Relaxed structures from a DFT study of atomic H adsorbed on fluorinated bixbyite Y2O3(111), with 3.1 bridging F per nm²

They can include metastable forms and reference structures, such as a clean host or a free molecule. Learned potentials proposed many of the starting structures, and made any amorphous part.

A slab (F12HO66Y48, net moment 1 μB), relaxed in r2SCAN+rVV10 with the first 43 atoms held:
127
Lattice="14.9658 0 0 -7.4829 12.9608 0 0 0 26" pbc="T T F"
F 4.047 0.017 5.001
F 12.923 3.493 5
F 5.474 9.456 5.006
F 0.049 6.609 5.212
F -1.782 9.61 5.212
F 1.732 9.696 5.212
O 3.622 6.319 5.573
O -3.82 6.661 5.574
O 0.197 12.935 5.573
O 10.936 0.109 5.799
O 9.258 3.16 5.781
O 2.113 3.43 5.799
O 5.593 3.358 5.781
O 7.597 6.435 5.781
O 9.4 9.412 5.8
Y -1.974 5.538 6.064
Y 3.67 8.479 6.064
Y -1.698 11.896 6.064
Y 3.773 2.04 6.223
Y 7.346 2.067 6.154
Y 11.31 2.242 6.223
Y 9.499 5.325 6.154
Y 5.602 5.561 6.154
Y 7.366 8.671 6.223
Y 0 8.637 6.348
Y 1.764 5.469 6.401
Y -3.626 8.694 6.401
Y 1.86 11.75 6.401
Y 0.272 2.369 6.498
Y -5.563 11.536 6.499
Y 5.291 12.004 6.497
O 1.866 0.789 6.745
O 13.347 1.215 6.743
O 7.237 10.947 6.746
O 5.519 0.789 7.097
O 11.52 4.381 7.097
O -0.263 4.499 7.071
O 5.409 7.783 7.095
O 3.713 10.479 7.072
O -3.451 10.934 7.072
O -1.658 7.551 7.281
O 1.77 7.746 7.28
O -0.112 10.617 7.281
O 7.581 2.321 8.292
O 5.705 5.231 8.292
O 9.159 5.399 8.293
O 11.052 1.95 8.457
O 3.651 2.413 8.454
O 7.746 8.587 8.457
O 2.042 5.152 8.618
O -4.051 8.624 8.614
O 2.015 12.146 8.616
O 0.256 2.154 8.727
O -5.753 11.662 8.727
O 5.487 12.092 8.728
Y 2.118 0.927 9.097
Y 13.104 1.368 9.101
Y 7.234 10.661 9.077
Y 5.638 1.325 9.187
Y 10.996 4.214 9.187
Y 5.828 7.399 9.179
Y 0.009 4.345 9.331
Y 7.488 4.31 9.344
Y -3.73 10.778 9.325
Y 3.706 10.791 9.318
Y 9.153 1.233 9.439
Y 3.981 4.404 9.422
Y 9.324 7.301 9.444
Y 1.88 7.273 9.509
Y -2.132 7.701 9.507
Y 0.236 10.96 9.492
O -0.238 6.527 9.9
O 1.956 9.492 9.899
O -1.724 9.926 9.886
O -2.013 3.488 10.003
O 5.469 9.454 10.007
O -3.456 12.958 9.997
O 7.223 0.086 10.153
O 11.276 6.211 10.156
O 3.958 6.669 10.187
O 5.793 3.216 10.367
O 9.282 3.4 10.366
O 7.371 6.321 10.367
O 13.197 0.869 11.327
O 1.65 1.085 11.326
O 7.57 10.983 11.335
O 9.588 0.859 11.515
O 3.439 4.208 11.502
O 9.396 7.852 11.527
O 0.292 4.199 11.575
O -4.011 10.61 11.57
O 3.728 11.035 11.596
O 1.724 7.381 11.81
O -1.96 7.839 11.783
O 0.27 10.729 11.768
Y 5.688 9.939 12.139
Y -1.743 3.197 12.21
Y -0.304 6.378 12.163
Y 2.045 9.578 12.165
Y -1.839 10.037 12.155
Y -3.849 12.867 12.204
Y 0.007 0.018 12.264
Y 3.623 6.236 12.37
Y -3.803 6.604 12.404
Y 0.137 12.947 12.399
Y 9.383 3.073 12.516
Y 5.474 3.279 12.519
Y 7.61 6.567 12.509
Y 11.302 0.158 12.554
Y 1.965 3.06 12.56
Y 9.186 9.689 12.577
O -2.118 5.229 12.788
O -1.897 12.187 12.78
O 7.385 2.208 12.876
O 9.352 5.272 12.871
O 5.684 5.466 12.881
O 3.822 1.942 13.04
O 11.376 2.313 13.054
O 4.051 8.513 13.101
O 7.22 8.678 13.05
F -0.045 2.031 13.402
F 5.76 11.899 13.399
F -5.707 11.977 13.393
F 2.004 12.201 13.622
F 2.204 5.033 13.694
F -4.185 8.53 13.686
H 4.287 8.456 14.035

A slab (F12HO66Y48, net moment 1 μB), relaxed in r2SCAN+rVV10 with the first 43 atoms held:
127
Lattice="14.9658 0 0 -7.4829 12.9608 0 0 0 26" pbc="T T F"
F 4.047 0.017 5.001
F 12.923 3.493 5
F 5.474 9.456 5.006
F 0.049 6.609 5.212
F -1.782 9.61 5.212
F 1.732 9.696 5.212
O 3.622 6.319 5.573
O -3.82 6.661 5.574
O 0.197 12.935 5.573
O 10.936 0.109 5.799
O 9.258 3.16 5.781
O 2.113 3.43 5.799
O 5.593 3.358 5.781
O 7.597 6.435 5.781
O 9.4 9.412 5.8
Y -1.974 5.538 6.064
Y 3.67 8.479 6.064
Y -1.698 11.896 6.064
Y 3.773 2.04 6.223
Y 7.346 2.067 6.154
Y 11.31 2.242 6.223
Y 9.499 5.325 6.154
Y 5.602 5.561 6.154
Y 7.366 8.671 6.223
Y 0 8.637 6.348
Y 1.764 5.469 6.401
Y -3.626 8.694 6.401
Y 1.86 11.75 6.401
Y 0.272 2.369 6.498
Y -5.563 11.536 6.499
Y 5.291 12.004 6.497
O 1.866 0.789 6.745
O 13.347 1.215 6.743
O 7.237 10.947 6.746
O 5.519 0.789 7.097
O 11.52 4.381 7.097
O -0.263 4.499 7.071
O 5.409 7.783 7.095
O 3.713 10.479 7.072
O -3.451 10.934 7.072
O -1.658 7.551 7.281
O 1.77 7.746 7.28
O -0.112 10.617 7.281
O 7.585 2.321 8.287
O 5.709 5.231 8.289
O 9.162 5.42 8.294
O 11.054 1.957 8.457
O 3.653 2.409 8.457
O 7.742 8.588 8.459
O 2.035 5.137 8.614
O -4.055 8.632 8.625
O 2.02 12.149 8.61
O 0.255 2.15 8.728
O -5.744 11.657 8.739
O 5.498 12.095 8.73
Y 2.122 0.929 9.103
Y 13.105 1.368 9.102
Y 7.238 10.656 9.097
Y 5.645 1.326 9.187
Y 10.997 4.222 9.189
Y 5.808 7.398 9.176
Y 0.009 4.34 9.329
Y 7.486 4.307 9.326
Y -3.705 10.789 9.317
Y 3.706 10.796 9.303
Y 9.157 1.235 9.433
Y 3.979 4.409 9.437
Y 1.878 7.254 9.504
Y 9.309 7.316 9.453
Y -2.135 7.706 9.509
Y 0.263 10.955 9.504
O -0.262 6.514 9.891
O 1.981 9.473 9.888
O -1.702 9.925 9.889
O 12.948 3.491 10.005
O 5.467 9.467 9.991
O -3.444 12.957 10.002
O 7.235 0.085 10.149
O 11.243 6.234 10.178
O 3.951 6.654 10.151
O 5.805 3.217 10.362
O 9.282 3.41 10.357
O 7.363 6.313 10.37
O 13.219 0.871 11.331
O 1.657 1.066 11.331
O 7.594 10.902 11.394
O 9.602 0.88 11.506
O 3.467 4.217 11.515
O 0.288 4.195 11.579
O 9.278 7.891 11.564
O -3.979 10.607 11.579
O 3.725 11.103 11.571
O 1.688 7.329 11.786
O -1.978 7.843 11.783
O 0.32 10.738 11.776
Y 5.517 9.931 12.135
Y -1.73 3.19 12.21
Y -0.311 6.371 12.156
Y 2.118 9.482 12.157
Y -1.764 10.043 12.16
Y -3.821 12.89 12.21
Y -7.47 12.958 12.264
Y 3.664 6.341 12.398
Y -3.791 6.606 12.409
Y 0.163 12.949 12.403
Y 9.387 3.053 12.502
Y 5.472 3.291 12.514
Y 7.638 6.49 12.493
Y 11.307 0.182 12.572
Y 1.986 3.093 12.564
Y 9.274 9.761 12.563
O -2.139 5.227 12.786
O 4.079 8.5 12.79
O -1.875 12.184 12.783
O 7.388 2.213 12.866
O 9.352 5.263 12.86
O 5.735 5.46 12.896
O 3.829 1.944 13.05
O 11.386 2.33 13.055
F -0.036 2.013 13.399
O 7.242 8.677 13.382
F 5.747 11.895 13.409
F -5.673 11.986 13.412
F 2.228 5.051 13.696
F -4.203 8.513 13.7
F 2.014 12.352 13.691
H 6.862 8.621 14.266

A slab (F12HO66Y48, net moment 1 μB), relaxed in r2SCAN+rVV10 with the first 43 atoms held:
127
Lattice="14.9658 0 0 -7.4829 12.9608 0 0 0 26" pbc="T T F"
F 4.047 0.017 5.001
F 12.923 3.493 5
F 5.474 9.456 5.006
F 0.049 6.609 5.212
F -1.782 9.61 5.212
F 1.732 9.696 5.212
O 3.622 6.319 5.573
O -3.82 6.661 5.574
O 0.197 12.935 5.573
O 10.936 0.109 5.799
O 9.258 3.16 5.781
O 2.113 3.43 5.799
O 5.593 3.358 5.781
O 7.597 6.435 5.781
O 9.4 9.412 5.8
Y -1.974 5.538 6.064
Y 3.67 8.479 6.064
Y -1.698 11.896 6.064
Y 3.773 2.04 6.223
Y 7.346 2.067 6.154
Y 11.31 2.242 6.223
Y 9.499 5.325 6.154
Y 5.602 5.561 6.154
Y 7.366 8.671 6.223
Y 0 8.637 6.348
Y 1.764 5.469 6.401
Y -3.626 8.694 6.401
Y 1.86 11.75 6.401
Y 0.272 2.369 6.498
Y -5.563 11.536 6.499
Y 5.291 12.004 6.497
O 1.866 0.789 6.745
O 13.347 1.215 6.743
O 7.237 10.947 6.746
O 5.519 0.789 7.097
O 11.52 4.381 7.097
O -0.263 4.499 7.071
O 5.409 7.783 7.095
O 3.713 10.479 7.072
O -3.451 10.934 7.072
O -1.658 7.551 7.281
O 1.77 7.746 7.28
O -0.112 10.617 7.281
O 7.568 2.352 8.277
O 5.724 5.23 8.295
O 9.163 5.378 8.308
O 11.05 1.957 8.441
O 3.65 2.413 8.454
O 7.746 8.591 8.459
O 2.033 5.135 8.61
O -4.046 8.627 8.615
O 2.013 12.152 8.608
O 0.247 2.14 8.73
O -5.742 11.662 8.729
O 5.486 12.098 8.73
Y 2.12 0.927 9.099
Y 13.102 1.356 9.111
Y 7.235 10.662 9.105
Y 5.627 1.334 9.187
Y 10.998 4.214 9.191
Y 5.817 7.411 9.186
Y 9.137 1.258 9.33
Y 0.011 4.338 9.322
Y -3.723 10.782 9.33
Y 3.726 10.775 9.317
Y 7.478 4.326 9.368
Y 3.979 4.419 9.432
Y 9.321 7.308 9.44
Y 1.875 7.251 9.498
Y -2.133 7.703 9.503
Y 0.251 10.964 9.506
O -0.265 6.505 9.883
O 1.967 9.478 9.884
O -1.701 9.934 9.895
O 4.037 0 10.001
O 12.95 3.479 9.994
O 5.46 9.475 10.011
O 3.948 6.656 10.141
O 7.242 0.121 10.16
O 11.271 6.21 10.157
O 5.794 3.219 10.359
O 9.298 3.319 10.412
O 7.376 6.333 10.373
H 2.405 12.482 11.162
O 9.761 0.486 11.311
O 1.672 1.089 11.331
O 7.597 11 11.331
O 13.217 0.887 11.375
O 3.465 4.217 11.51
O 9.406 7.874 11.513
O 0.279 4.19 11.574
O -3.976 10.623 11.577
O 3.664 11.164 11.611
O 1.674 7.31 11.77
O -1.963 7.851 11.779
O 0.328 10.788 11.79
Y -0.318 6.367 12.15
Y 2.105 9.454 12.149
Y -1.726 3.207 12.187
Y 5.588 9.864 12.212
Y -1.798 10.046 12.157
Y -3.845 12.879 12.208
Y 0.045 0.007 12.263
Y 7.571 0.002 12.431
Y 3.665 6.348 12.398
Y -3.798 6.654 12.405
Y 5.462 3.31 12.502
Y 7.591 6.623 12.523
Y 1.99 3.098 12.568
Y 9.369 3.218 12.584
Y 9.18 9.718 12.562
Y 11.456 0.182 12.729
O 7.435 2.23 12.797
O -2.152 5.223 12.779
O 4.024 8.504 12.765
O -1.885 12.199 12.809
O 9.344 5.335 12.922
O 5.725 5.463 12.869
O 3.837 1.949 13.048
O 11.314 2.328 12.975
O 7.251 8.711 13.056
F -0.047 2.039 13.406
F -5.68 11.99 13.407
F 5.778 11.909 13.457
F 2.228 5.055 13.694
F -4.191 8.544 13.689
F 1.995 12.688 13.761
